Relaxed structures: amorphous Si52K30Na18 oxide

A learned potential made each cell by melting and quenching, and DFT then relaxed it at 0 K.

A cell of the glass, with its volume free (K14Na8O57Si23), relaxed in r2SCAN+rVV10:
102
Lattice="11.7835 0 0 0 11.7835 0 0 0 11.7835" pbc="T T T"
Si 4.404 1.675 0.24
O 3.157 5.882 0.236
O 2.787 1.907 0.295
O 2.704 9.551 0.262
K 11.262 11.13 0.25
O 0.815 3.518 0.361
Si 8.083 8.58 0.632
O 6.557 8.956 0.599
Na 4.883 10.265 1.138
O 11.383 6.425 1.226
Si 1.887 2.83 1.33
O 9.11 9.651 1.326
O 10.293 3.977 1.355
O 5.297 4.89 1.35
O 8.312 7.146 1.421
Si 3.72 5.252 1.624
Na 0.796 8.257 1.593
O 7.513 1.577 1.694
O 4.819 1.366 1.77
O 2.888 3.924 2.006
Na 9.685 1.733 2.081
Na 5.901 7.31 2.105
Si 10.934 5.261 2.191
Si 6.257 1.197 2.543
O 1.297 1.817 2.455
K 7.572 4.104 2.693
O 3.781 6.329 2.835
O 11.209 10.243 2.824
Si 9.724 9.712 2.855
K 2.138 10.678 2.912
Si 8.657 6.932 3.032
O 6.22 11.389 2.997
O 4.337 8.946 3.061
O 9.669 5.67 3.162
O 0.274 4.763 3.263
O 9.557 8.218 3.506
O 1.815 8.019 3.616
Si 3.342 7.682 3.654
O 8.69 10.677 3.694
O 7.298 6.663 3.77
O 6.108 2.091 3.922
O 10.956 1.745 4.029
Si 0.846 1.701 4.055
Si 7.182 10.873 4.219
Na 11.63 7.338 4.681
Si 4.774 9.369 4.656
O 1.365 0.407 4.778
O 8.541 2.525 4.763
O 1.382 3.041 4.825
O 6.432 9.512 4.765
Si 0.453 4.408 4.864
O 4.16 7.853 5.133
Na 10.935 11.333 5.06
O 7.234 0.259 5.341
Si 7.08 1.925 5.273
Si 10.087 2.393 5.327
O 4.023 10.598 5.255
O 10.75 3.89 5.44
K 3.947 1.413 5.646
O 1.006 5.564 5.758
K 7.727 7.486 6.088
O 9.888 9.869 6.23
O 6.415 2.53 6.548
O 10.192 1.484 6.606
O 10.322 7.211 6.556
K 2.153 10.976 7.021
K 2.392 7.066 7.224
Si 10.345 8.677 7.155
K 8.301 11.449 7.625
K 10.825 5.047 7.792
O 0.094 8.998 7.819
K 4.845 3.357 8.485
O 9.286 8.665 8.483
O 3.741 0.879 8.688
K 10.724 1.169 9.086
O 6.217 11.457 9.11
O 2.997 5.59 9.326
Si 0.517 9.485 9.325
O 0.737 11.045 9.471
Si 4.708 11.671 9.496
O 1.858 8.599 9.65
K 6.375 8.897 9.657
O 3.943 10.185 9.672
Si 9.572 9.258 9.978
O 9.284 10.799 10.134
Na 2.088 0.787 10.208
O 10.69 4.216 10.441
O 11.153 8.886 10.355
Si 3.86 6.144 10.513
O 4.124 7.766 10.51
O 5.352 5.443 10.569
Si 3.132 9.093 10.585
K 0.713 6.104 10.716
K 7.808 1.138 10.948
O 8.678 8.245 10.921
O 4.676 0.359 11.149
O 5.146 2.951 11.355
Na 9.169 5.69 11.496
O 10.594 1.775 11.702
Si 10.971 3.325 11.735
O 7.493 4.251 11.684
Si 5.949 4.381 11.674

A cell of the glass, with its volume free (K12Na8O56Si23), relaxed in r2SCAN+rVV10:
99
Lattice="11.5657 0 0 0 11.5657 0 0 0 11.5657" pbc="T T T"
K 5.37 2.893 0.23
O 2.479 10.779 0.219
O 4.775 9.475 0.475
O 7.342 4.473 0.646
Si 3.081 0.596 0.773
O 2.432 8.209 0.794
Si 7.652 0.507 1.031
Si 10.637 0.468 0.971
Si 8.811 6.97 1.123
Si 0.013 5.573 1.195
O 9.376 8.429 1.243
O 9.159 11.43 1.235
O 10.546 2.03 1.27
O 9.957 5.812 1.331
O 4.551 0.339 1.423
O 6.822 10.733 1.507
O 0.2 3.996 1.554
Si 5.238 10.392 1.761
O 2.195 1.333 1.881
Si 6.7 5.229 1.974
O 5.124 5.346 2.005
O 0.12 11.297 1.981
O 7.324 1.667 2.174
O 7.575 6.602 2.172
O 0.699 6.328 2.558
Si 10.983 3.055 2.684
Na 8.932 9.808 2.901
Si 1.146 0.627 2.952
K 3.621 7.324 2.96
O 7.153 4.19 3.179
O 4.867 9.839 3.183
Si 7.837 2.724 3.281
O 9.416 2.922 3.278
Na 0.76 9.288 3.283
O 0.325 1.922 3.491
O 11.27 4.262 3.943
Si 0.509 5.645 4.038
O 1.9 11.335 4.015
K 4.379 0.743 4.087
O 10.627 10.02 4.488
K 4.967 4.304 4.601
O 7.222 2.271 4.727
O 1.966 5.312 4.739
O 8.678 0.162 4.911
O 11.257 6.622 5.079
O 1.534 8.529 5.236
Na 1.28 2.859 5.426
Na 3.776 8.817 5.545
Si 10.018 11.002 5.525
K 9.323 4.586 5.656
Si 7.772 1.183 5.823
O 3.99 6.555 5.857
O 3.468 2.182 6.03
Si 0.562 7.635 6.095
Na 1.476 10.668 6.11
O 11.008 0.626 6.168
Si 2.642 5.805 6.202
O 6.652 0.485 6.671
O 8.847 2.015 6.78
O 9.457 10.295 6.918
Na 4.528 0.397 6.983
O 11.235 3.2 7.015
O 1.45 6.582 7.017
O 2.8 4.466 7.138
Si 10.449 1.845 7.155
Si 3.877 3.192 7.212
O 5.362 3.723 7.243
O 11.1 8.265 7.188
O 3.303 10.053 7.311
Na 7.312 10.132 7.696
K 5.564 6.429 7.975
Si 10.264 9.391 8.026
O 5.531 9.308 8.646
O 10.501 1.286 8.719
O 3.428 2.474 8.68
Si 4.047 9.877 8.716
O 11.424 10.35 8.742
K 6.996 2.39 8.785
K 1.016 4.032 9.122
O 9.247 8.79 9.057
O 1.459 0.814 9.265
O 4.063 11.518 9.271
Si 11.512 0.243 9.443
K 10.157 6.34 9.399
Si 3.03 1.158 9.527
O 8.35 4.473 9.768
O 3.198 9.086 9.916
O 5.839 5.487 10.307
Si 7.356 5.293 10.72
K 7.265 9.172 10.759
O 11.103 0.131 11.007
O 3.182 1.643 11.088
O 7.426 1.155 11.181
O 8.138 6.706 11.187
O 0.574 5.948 11.33
K -0.001 8.778 11.349
Na 9.032 3.024 11.381
K 3.474 5.993 11.391
Si 3.204 9.297 11.538

A cell of the glass, with its volume free (K14Na8O57Si23), relaxed in r2SCAN+rVV10:
102
Lattice="11.8824 0 0 0 11.8824 0 0 0 11.8824" pbc="T T T"
K 10.508 2.354 0.079
Si 3.028 2.649 0.063
O 9.079 9.427 0.195
K 0.255 9.785 0.216
O 4.198 3.782 0.254
O 6.569 4.851 0.253
Si 1.326 6.698 0.304
O 11.727 7.253 0.344
O 1.564 3.347 0.417
Si 3.93 7.935 0.362
Si 7.347 0.806 0.486
O 7.554 2.436 0.59
O 4.502 6.416 0.643
K 4.174 11.297 0.693
O 0.315 0.536 0.83
O 2.371 7.932 0.835
O 4.894 8.938 1.112
Si 7.524 3.936 1.159
O 9.098 4.486 1.216
O 3.334 1.644 1.323
O 1.463 5.658 1.649
O 6.79 0.15 1.798
Si 1.331 4.09 1.869
Si 0.232 0.216 2.382
O 11.74 3.669 2.437
K 9.149 10.757 2.527
O 7.338 4.188 2.777
O 11.798 10.6 2.794
Si 2.866 1.857 2.894
O 2.391 3.448 2.929
Si 8.971 4.687 2.905
O 10.868 1.212 3.039
K 11.611 7.789 2.989
O 1.571 0.883 3.174
O 9.338 6.086 3.488
Si 11.043 2.718 3.571
K 4.454 8.259 3.592
Na 5.977 0.702 3.786
O 9.572 3.4 3.756
O 3.95 1.551 3.996
O 2.085 7.315 4.555
O 11.807 2.724 5.001
Na 7.806 6.363 5.047
O 1.202 4.986 5.423
Na 2.1 0.75 5.459
O 5.82 7.263 5.48
Na 7.638 2.916 5.567
Na 4.268 3.14 5.647
Si 2.365 6.076 5.624
O 3.826 5.449 5.723
Si 1.764 8.389 5.827
O 3.029 9.417 5.773
O 6.984 0.683 5.857
O 6.281 4.614 5.96
O 0.314 8.916 6.048
Si 0.778 3.553 6.12
Si 5.399 5.911 6.206
O 1.994 2.755 6.709
O 4.981 10.943 6.684
Si 5.833 0.495 6.947
K 11.039 6.722 6.871
O 2.06 7.078 6.925
Si 3.486 10.377 7.042
O 8.54 6.333 7.146
O 4.866 1.711 7.24
O 11.606 4.064 7.281
O 8.973 3.521 7.398
O 2.368 11.446 7.359
K 6.655 8.72 7.57
O 5.23 6.272 7.846
K 9.246 0.441 7.985
Si 8.513 5.043 8.038
Na 2.964 1.478 8.282
Si 10.407 3.564 8.286
O 3.63 9.269 8.274
O 6.601 0.175 8.433
K 0.441 9.878 8.519
O 7.186 4.804 8.944
O 9.897 4.967 9.044
Na 3.168 6.795 9.037
O 10.825 2.335 9.166
Si 6.113 6.039 9.217
K 5.624 2.736 9.493
K 1.357 4.041 9.593
O 6.807 7.291 9.858
Si 3.656 9.664 9.874
Si 6.395 11.392 9.885
O 5.032 10.563 10.022
O 10.326 10.814 10.01
O 4.948 5.304 10.146
O 7.668 10.434 10.125
K 0.744 0.557 10.279
O 2.369 10.375 10.419
O 3.017 2.063 10.48
O 3.99 8.237 10.61
O 1.912 6.094 10.831
Si 9.109 10.616 11.023
O 6.334 0.654 11.05
K 9.426 6.78 11.339
Na 6.8 8.716 11.62
O 8.781 0.205 11.83
Si 4.993 5.115 11.761

A cell of the glass, with its volume free (K14Na8O57Si23), relaxed in r2SCAN+rVV10:
102
Lattice="11.6972 0 0 0 11.6972 0 0 0 11.6972" pbc="T T T"
Si 1.294 4.293 0.153
Si 10.256 11.633 0.262
O 2.263 0.771 0.46
O 0.567 2.877 0.502
O 7.779 4.721 0.648
Si 4.152 3.321 0.673
O 8.579 7.207 0.808
Na 10.312 8.589 0.816
O 5.222 4.512 0.873
Si 1.032 1.495 1.218
O 11.445 0.525 1.251
K 5.535 8.826 1.285
O 8.948 11.458 1.275
O 1.13 5.336 1.357
Si 8.425 5.835 1.688
K 8.765 2.4 2.135
O 3.847 2.766 2.146
O 9.887 5.214 2.053
O 7.764 9.629 2.723
O 10.456 9.812 2.678
Si 9.096 10.588 2.669
O 1.495 1.756 2.751
Si 1.609 5.63 2.911
O 7.575 6.056 3.035
O 2.567 6.872 2.994
Si 2.748 2.673 3.349
K 4.939 5.658 3.434
O 2.254 4.237 3.495
K 0.92 8.915 3.463
Si 10.538 4.833 3.553
O 10.859 3.307 3.718
O 0.168 5.823 3.716
O 8.903 0.03 3.884
O 7.654 3.604 3.999
O 5.925 8.178 3.969
Na 11.262 1.134 4.079
Si 7.24 8.997 4.163
Si 7.832 5.116 4.453
O 3.307 2.107 4.686
O 9.493 5.416 4.7
O 8.567 8.358 4.943
K 3.684 8.086 5.073
O 6.959 10.371 5.082
Si 8.249 11.347 5.356
K 5.729 2.839 5.583
O 6.885 5.546 5.658
O 1.905 9.822 5.691
O 11.183 8.655 5.858
K 1.364 3.556 5.986
Na 11.66 6.362 5.978
K 3.831 0.059 6.153
O 7.767 0.914 6.19
Si 9.565 8.894 6.157
O 9.356 10.52 6.187
O 11.174 1.243 6.255
O 2.223 6.284 6.273
K 9.477 3.159 6.364
Si 0.78 9.361 6.692
K 6.695 7.598 7.07
Si 0.161 0.556 7.484
O 1.75 0.999 7.56
O 9.179 8.287 7.562
O 0.162 10.594 7.586
O 3.863 2.616 7.703
Si 2.463 7.055 7.655
Si 7.353 1.105 7.816
O 3.924 7.705 7.832
O 1.24 8.242 7.833
O 7.074 2.665 7.861
O 11.548 5.155 7.928
K 4.756 5.032 7.986
O 6.19 0.129 8.318
Si 2.599 2.075 8.463
O 8.708 0.683 8.718
Na 10.336 6.852 8.694
Na 7.964 4.425 8.82
O 1.601 3.31 8.859
O 2.209 5.956 8.9
O 11.279 0.937 8.981
Si 1.004 4.834 8.961
Na 9.218 9.97 9.148
K 5.125 9.58 9.217
Na 5.405 2.332 9.3
O 9.709 3.157 9.298
Si 9.864 1.611 9.467
O 3.01 1.123 9.744
O 8.617 6.389 10.005
K 1.307 10.408 9.991
O 6.17 4.275 10.129
O 0.525 4.922 10.569
O 7.557 8.902 10.62
Na 9.905 4.577 10.965
Si 7.805 7.37 10.974
K 7.014 11.564 10.999
O 9.715 1.19 11.066
O 10.641 10.336 11.137
Si 3.602 0.715 11.205
O 4.327 11.016 11.272
O 6.318 6.664 11.392
O 4.642 1.987 11.55
Si 6.362 5.017 11.489
O 2.863 3.944 11.598

A cell of the glass, with its volume free (K12Na8O56Si23), relaxed in r2SCAN+rVV10:
99
Lattice="11.5125 0 0 0 11.5125 0 0 0 11.5125" pbc="T T T"
O 7.761 0.291 0.178
O 10.551 7.451 0.247
O 4.409 5.394 0.278
O 11.444 3.097 0.64
Si 5.399 4.23 0.64
O 0.747 0.533 0.734
O 8.752 9.315 0.742
O 2.518 2.61 0.782
O 9.338 4.746 0.894
K 5.105 7.74 1.069
Si 1.045 1.985 1.232
Si 7.923 10.656 1.234
Na 6.491 1.717 1.427
O 0.321 5.541 1.39
Si 10.771 4.307 1.506
Si 11.392 7.139 1.619
O 6.48 10.077 1.783
O 1.003 8.174 1.908
O 5.522 3.741 2.133
O 4.718 0.541 2.402
K 3.057 4.843 2.583
O 8.712 11.196 2.599
K 11.142 10.257 2.746
O 10.229 6.965 2.815
O 1.07 2.23 2.869
Si 5.434 10.731 2.878
O 10.529 3.841 3.031
K 7.668 4.586 3.086
O 4.416 9.522 3.278
O 4.079 6.951 3.364
O 7.713 2.061 3.583
Si 8.748 0.88 3.719
O 10.337 1.304 3.783
Na 4.956 2.366 3.836
K 2.469 11.369 3.8
Si 11.3 2.624 3.852
Si 4.685 8.135 4.206
O 6.298 11.003 4.244
O 6.364 7.967 4.25
Si 9.876 7.13 4.369
O 8.86 8.362 4.608
O 9.12 5.784 4.959
O 8.569 0.193 5.249
O 11.201 7.425 5.247
O 0.211 3.027 5.304
O 4.077 4.299 5.291
K 2.465 6.46 5.3
O 0.485 10.038 5.348
Si 7.438 8.243 5.404
O 3.953 1.035 5.62
Si 7.113 11.05 5.599
O 6.79 4.625 5.678
O 4.214 8.343 5.714
Si 8.028 5.546 6.193
Si 0.064 8.77 6.193
Na 7.742 2.442 6.302
O 7.23 9.589 6.273
Si 5.23 4.385 6.371
O 7.503 7.047 6.531
O 6.422 0.493 6.702
K 10.949 0.623 6.734
K 2.263 2.871 6.699
Si 4.975 1.27 6.791
K 11.384 5.167 6.825
K 2.941 10.174 6.916
O 5.471 2.819 6.967
O 1.304 8.135 7.05
O 8.853 4.743 7.308
O 10.345 8.978 7.266
O 5.109 5.287 7.68
Na 4.848 7.55 7.695
O 4.373 0.794 8.24
O 1.688 0.564 8.461
O 8.054 2.607 8.623
Si 9.169 3.736 8.647
O 10.7 3.305 8.668
Si 1.453 7.819 8.695
O 0.985 6.302 8.902
Si 10.413 9.446 8.86
O 10.137 10.995 9.023
Si 3.022 1.033 9.121
O 2.962 8.164 9.111
Na 6.039 3.488 9.163
O 0.389 8.933 9.366
Na 8.193 0.518 9.56
O 2.991 2.67 9.598
K 3.312 5.468 9.574
O 9.299 8.557 9.719
O 8.965 4.886 9.846
Na 11.379 1.131 9.918
Na 11.433 4.92 10.173
O 3.458 0.599 10.684
Si 3.533 2.193 11.118
O 5.013 2.812 11.27
Si 8.295 5.265 11.25
Si 9.158 8.106 11.26
O 8.053 6.876 11.38
K 1.969 9.794 11.367
O 6.907 4.489 11.459

A cell of the glass, with its volume free (K14Na8O57Si23), relaxed in r2SCAN+rVV10:
102
Lattice="11.7033 0 0 0 11.7033 0 0 0 11.7033" pbc="T T T"
O 3.406 3.621 0.051
O 7.069 11.239 0.132
O 8.152 1.915 0.286
O 9.775 4.829 0.4
O 6.09 3.562 0.525
K 10.891 2.152 0.726
Si 8.216 0.39 0.93
K 1.972 5.96 0.946
O 9.67 11.503 0.942
Na 6.436 9.089 1.045
O 1.864 1.734 1.054
Si 4.649 4.121 1.059
O 4.541 5.658 1.288
O 11.293 6.909 1.297
Na 5.164 0.611 1.737
Si 10.526 5.577 1.656
O 7.812 7.486 1.674
Na 2.606 9.616 1.926
O 11.596 4.392 2.183
O 4.818 10.09 2.209
O 1.18 11.231 2.329
O 7.544 0.647 2.423
O 4.492 3.135 2.394
Si 1.583 1.017 2.52
O 9.498 5.798 2.922
Si 8.051 6.698 3.034
O 0.388 1.993 3.181
O 2.921 1.339 3.423
O 2.16 3.894 3.433
Si 0.51 3.638 3.502
K 4.626 6.668 3.617
K 10.619 11.372 3.581
Si 3.469 2.889 3.655
O 6.988 5.735 3.702
K 11.28 7.908 3.82
O 2.222 8.207 3.769
Si 5.079 10.177 3.771
Si 7.477 0.143 3.989
K 6.707 3.328 4.148
O 8.186 10.363 4.065
O 5.856 11.576 4.206
O 8.492 7.795 4.276
O 6.012 8.93 4.333
O 3.684 10.288 4.585
O 11.579 4.099 4.874
Si 7.6 9.025 4.878
Si 2.424 9.294 4.897
O 8.046 1.183 5.019
O 4.147 3.047 5.062
O 1.164 10.362 5.117
Na 9.587 5.363 5.234
Na 3.098 0.765 5.941
K 2.321 4.62 6.072
K 10.133 2.211 6.201
O 2.7 8.715 6.417
O 7.598 9.241 6.447
O 11.341 8.844 6.486
Si 0.259 10.386 6.498
O 10.851 11.494 6.498
K 6.296 0.03 7.092
O 10.115 6.718 7.245
O 8.95 4.381 7.261
O 1.714 2.003 7.408
Na 9.163 10.472 7.388
O 3.954 10.823 7.462
K 5.517 7.974 7.701
Si 2.79 9.818 7.684
Si 11.027 7.952 7.838
O 1.285 10.489 7.775
O 3.306 6.334 7.865
Si 8.989 5.772 8.061
K 0.019 4.277 8.172
O 7.58 6.454 8.309
O 0.742 7.198 8.287
Na 6.715 4.267 8.39
Si 2.573 2.34 8.668
O 2.726 3.98 8.736
Na 8.136 8.554 8.712
O 4.09 1.688 8.767
Si 2.271 7.271 8.776
O 10.348 8.856 8.938
O 2.859 8.765 8.974
Si 3.577 5.287 9.195
O 8.114 11.069 9.267
K 10.821 0.273 9.531
O 9.782 5.617 9.544
O 5.057 5.077 9.596
O 5.519 11.303 9.76
Si 4.986 1.084 9.977
O 6.274 2.081 10.07
O 10.513 3.11 10.136
O 2.541 6.294 10.094
O 1.922 1.995 10.167
Si 6.959 10.608 10.267
O 7.971 4.007 10.431
O 6.781 9.031 10.445
Si 9.606 4.336 10.542
Si 7.12 2.878 11.204
K 6.666 6.404 11.17
O 4.106 1.138 11.379
Si 2.796 2.135 11.527
K 9.761 8.668 11.668
